Relaxed crystal structures

Ti2MoAs5 (P-6m2), relaxed in r2SCAN+rVV10:
{"group": "P-6m2", "cell": {"a": 3.575, "c": 13.915}, "sites": [["Ti", "2g", 0, 0, 0.3831], ["Mo", "1c", "1/3", "2/3", 0], ["As", "1f", "2/3", "1/3", 0.5], ["As", "2i", "2/3", "1/3", 0.1058], ["As", "2i", "2/3", "1/3", 0.2782]]}

Ti2MoAs5 (C2/m), relaxed in r2SCAN+rVV10:
{"group": "C2/m", "cell": {"a": 13.469, "b": 3.398, "c": 12.855, "beta": 104.23}, "sites": [["Mo", "4i", 0.2286, 0, 0.0828], ["Ti", "4i", 0.4568, 0, 0.2231], ["Ti", "4i", 0.878, 0, 0.4356], ["As", "4i", 0.395, 0, 0.0162], ["As", "4i", 0.8193, 0, 0.2315], ["As", "4i", 0.1046, 0, 0.2178], ["As", "4i", 0.5367, 0, 0.4184], ["As", "4i", 0.2229, 0, 0.4045]]}

Ti2MoAs5 (C2/m), no spin, relaxed in r2SCAN+rVV10:
{"group": "C2/m", "cell": {"a": 13.46, "b": 3.382, "c": 13.452, "beta": 107.25}, "sites": [["Ti", "4i", 0.2405, 0, 0.1068], ["Ti", "4i", 0.4749, 0, 0.1971], ["Mo", "4i", 0.8827, 0, 0.4561], ["As", "4i", 0.3801, 0, 0.0084], ["As", "4i", 0.8478, 0, 0.2481], ["As", "4i", 0.1221, 0, 0.2266], ["As", "4i", 0.5121, 0, 0.4006], ["As", "4i", 0.2272, 0, 0.4097]]}

Ti2MoAs5 (Cm), relaxed in r2SCAN+rVV10:
{"group": "Cm", "cell": {"a": 13.511, "b": 3.366, "c": 13.959, "beta": 118.27}, "sites": [["Ti", "2a", 0.873, 0, 0.9544], ["Mo", "2a", 0.1214, 0, 0.0427], ["As", "2a", 0.5141, 0, 0.1098], ["As", "2a", 0.4851, 0, 0.8908], ["As", "2a", 0.7852, 0, 0.0884], ["As", "2a", 0.2069, 0, 0.9074], ["Ti", "2a", 0.5989, 0, 0.3325], ["Mo", "2a", 0.8401, 0, 0.4044], ["As", "2a", 0.2499, 0, 0.48], ["As", "2a", 0.2025, 0, 0.2567], ["As", "2a", 0.5038, 0, 0.4684], ["As", "2a", 0.9303, 0, 0.2788], ["Ti", "2a", 0.1448, 0, 0.5916], ["Ti", "2a", 0.4076, 0, 0.6739], ["As", "2a", 0.0626, 0, 0.7219], ["As", "2a", 0.7902, 0, 0.7311]]}

Ti2MoAs5 (Cm), relaxed in r2SCAN+rVV10:
{"group": "Cm", "cell": {"a": 13.558, "b": 3.389, "c": 60.676, "beta": 97.47}, "sites": [["Ti", "2a", 0.8897, 0, 0.9906], ["Ti", "2a", 0.4764, 0, 0.0688], ["Ti", "2a", 0.0623, 0, 0.1444], ["Ti", "2a", 0.6479, 0, 0.22], ["Ti", "2a", 0.2333, 0, 0.2956], ["Ti", "2a", 0.8187, 0, 0.3712], ["Ti", "2a", 0.4041, 0, 0.4468], ["Ti", "2a", 0.9895, 0, 0.5223], ["Ti", "2a", 0.5755, 0, 0.598], ["Ti", "2a", 0.1652, 0, 0.6759], ["Mo", "2a", 0.1088, 0, 0.0119], ["Mo", "2a", 0.6926, 0, 0.0862], ["Mo", "2a", 0.2781, 0, 0.1618], ["Mo", "2a", 0.8636, 0, 0.2374], ["Mo", "2a", 0.449, 0, 0.313], ["Mo", "2a", 0.0344, 0, 0.3886], ["Mo", "2a", 0.6198, 0, 0.4642], ["Mo", "2a", 0.2053, 0, 0.5398], ["Mo", "2a", 0.791, 0, 0.6152], ["Mo", "2a", 0.3737, 0, 0.6881], ["As", "2a", 0.4725, 0, 0.0236], ["As", "2a", 0.061, 0, 0.1001], ["As", "2a", 0.6467, 0, 0.1756], ["As", "2a", 0.2321, 0, 0.2512], ["As", "2a", 0.8175, 0, 0.3268], ["As", "2a", 0.4029, 0, 0.4024], ["As", "2a", 0.9883, 0, 0.478], ["As", "2a", 0.5737, 0, 0.5536], ["As", "2a", 0.1609, 0, 0.6296], ["As", "2a", 0.7644, 0, 0.7078], ["As", "2a", 0.5389, 0, 0.9823], ["As", "2a", 0.1113, 0, 0.0554], ["As", "2a", 0.6968, 0, 0.1307], ["As", "2a", 0.2825, 0, 0.2063], ["As", "2a", 0.868, 0, 0.2819], ["As", "2a", 0.4534, 0, 0.3575], ["As", "2a", 0.0388, 0, 0.4331], ["As", "2a", 0.6243, 0, 0.5087], ["As", "2a", 0.2102, 0, 0.5844], ["As", "2a", 0.7926, 0, 0.6591], ["As", "2a", 0.7565, 0, 0.019], ["As", "2a", 0.3379, 0, 0.0956], ["As", "2a", 0.9235, 0, 0.1713], ["As", "2a", 0.5091, 0, 0.2469], ["As", "2a", 0.0945, 0, 0.3225], ["As", "2a", 0.6799, 0, 0.3981], ["As", "2a", 0.2653, 0, 0.4737], ["As", "2a", 0.8508, 0, 0.5493], ["As", "2a", 0.4378, 0, 0.6247], ["As", "2a", 0.0139, 0, 0.7003], ["As", "2a", 0.2378, 0, 0.982], ["As", "2a", 0.8285, 0, 0.0589], ["As", "2a", 0.413, 0, 0.1346], ["As", "2a", 0.9985, 0, 0.2103], ["As", "2a", 0.584, 0, 0.2859], ["As", "2a", 0.1694, 0, 0.3615], ["As", "2a", 0.7548, 0, 0.4371], ["As", "2a", 0.3402, 0, 0.5127], ["As", "2a", 0.9264, 0, 0.5882], ["As", "2a", 0.5147, 0, 0.6634], ["Ti", "2a", 0.5985, 0, 0.7267], ["Ti", "2a", 0.017, 0, 0.7741], ["Ti", "2a", 0.4406, 0, 0.8239], ["Ti", "2a", 0.8569, 0, 0.8706], ["Ti", "2a", 0.2755, 0, 0.9176], ["Ti", "2a", 0.809, 0, 0.7532], ["Ti", "2a", 0.2289, 0, 0.7985], ["Ti", "2a", 0.6485, 0, 0.8457], ["Ti", "2a", 0.0678, 0, 0.8973], ["Ti", "2a", 0.4863, 0, 0.9413], ["As", "2a", 0.4383, 0, 0.7454], ["As", "2a", 0.865, 0, 0.7951], ["As", "2a", 0.2817, 0, 0.8416], ["As", "2a", 0.6977, 0, 0.8891], ["As", "2a", 0.1258, 0, 0.9406], ["As", "2a", 0.1744, 0, 0.7557], ["As", "2a", 0.5934, 0, 0.8033], ["As", "2a", 0.0179, 0, 0.8529], ["As", "2a", 0.4331, 0, 0.8993], ["As", "2a", 0.848, 0, 0.9466]]}

Ti2MoAs5 (C2/m), relaxed in r2SCAN+rVV10:
{"group": "C2/m", "cell": {"a": 13.078, "b": 3.382, "c": 14.541, "beta": 118.6}, "sites": [["Ti", "4i", 0.2151, 0, 0.0797], ["Ti", "4i", 0.5028, 0, 0.2699], ["Mo", "4i", 0.7602, 0, 0.3681], ["As", "4i", 0.4004, 0, 0.0605], ["As", "4i", 0.128, 0, 0.2154], ["As", "4i", 0.8333, 0, 0.2267], ["As", "4i", 0.147, 0, 0.4246], ["As", "4i", 0.425, 0, 0.4077]]}

Ti2MoAs5 (C2/m), relaxed in r2SCAN+rVV10:
{"group": "C2/m", "cell": {"a": 13.371, "b": 3.404, "c": 14.065, "beta": 118.93}, "sites": [["Ti", "4i", 0.223, 0, 0.0884], ["Mo", "4i", 0.5091, 0, 0.2688], ["Ti", "4i", 0.7604, 0, 0.3591], ["As", "4i", 0.3971, 0, 0.0516], ["As", "4i", 0.1083, 0, 0.1978], ["As", "4i", 0.8481, 0, 0.2292], ["As", "4i", 0.1472, 0, 0.4219], ["As", "4i", 0.4254, 0, 0.4065]]}

TiNb2As5 (C2/m), no spin, relaxed in r2SCAN+rVV10:
{"group": "C2/m", "cell": {"a": 13.342, "b": 3.453, "c": 14.549, "beta": 118.63}, "sites": [["Ti", "4i", 0.2184, 0, 0.0821], ["Nb", "4i", 0.5036, 0, 0.2671], ["Nb", "4i", 0.7605, 0, 0.3665], ["As", "4i", 0.3961, 0, 0.0546], ["As", "4i", 0.1222, 0, 0.2085], ["As", "4i", 0.8356, 0, 0.2253], ["As", "4i", 0.1416, 0, 0.4211], ["As", "4i", 0.4266, 0, 0.4088]]}

Ti2MoAs5 (C2/m), relaxed in r2SCAN+rVV10:
{"group": "C2/m", "cell": {"a": 13.255, "b": 3.421, "c": 13.315, "beta": 113.98}, "sites": [["Mo", "4i", 0.2331, 0, 0.0763], ["Ti", "4i", 0.4959, 0, 0.2547], ["Ti", "4i", 0.7557, 0, 0.3843], ["As", "4i", 0.4072, 0, 0.0356], ["As", "4i", 0.1279, 0, 0.2116], ["As", "4i", 0.8362, 0, 0.2316], ["As", "4i", 0.117, 0, 0.4064], ["As", "4i", 0.4159, 0, 0.4103]]}

Ti2MoAs5 (C2/m), relaxed in r2SCAN+rVV10:
{"group": "C2/m", "cell": {"a": 9.208, "b": 3.346, "c": 52.913, "beta": 94.73}, "sites": [["Ti", "4i", 0.0291, 0, 0.4061], ["Ti", "4i", 0.061, 0, 0.4747], ["Ti", "4i", 0.0885, 0, 0.0255], ["Ti", "4i", 0.2654, 0, 0.8476], ["Ti", "4i", 0.3453, 0, 0.4408], ["Ti", "4i", 0.3839, 0, 0.2792], ["Mo", "4i", 0.1403, 0, 0.6436], ["Mo", "4i", 0.2093, 0, 0.2295], ["Mo", "4i", 0.44, 0, 0.8972], ["As", "4i", 0.0108, 0, 0.6857], ["As", "4i", 0.0129, 0, 0.1401], ["As", "4i", 0.0435, 0, 0.9318], ["As", "4i", 0.071, 0, 0.7591], ["As", "4i", 0.2558, 0, 0.3219], ["As", "4i", 0.2795, 0, 0.114], ["As", "4i", 0.3094, 0, 0.9393], ["As", "4i", 0.308, 0, 0.3931], ["As", "4i", 0.3378, 0, 0.7331], ["As", "4i", 0.3399, 0, 0.1875], ["As", "4i", 0.3535, 0, 0.488], ["As", "4i", 0.3669, 0, 0.5597], ["As", "4i", 0.3632, 0, 0.0129], ["As", "4i", 0.3942, 0, 0.8049], ["As", "4i", 0.4223, 0, 0.6322]]}
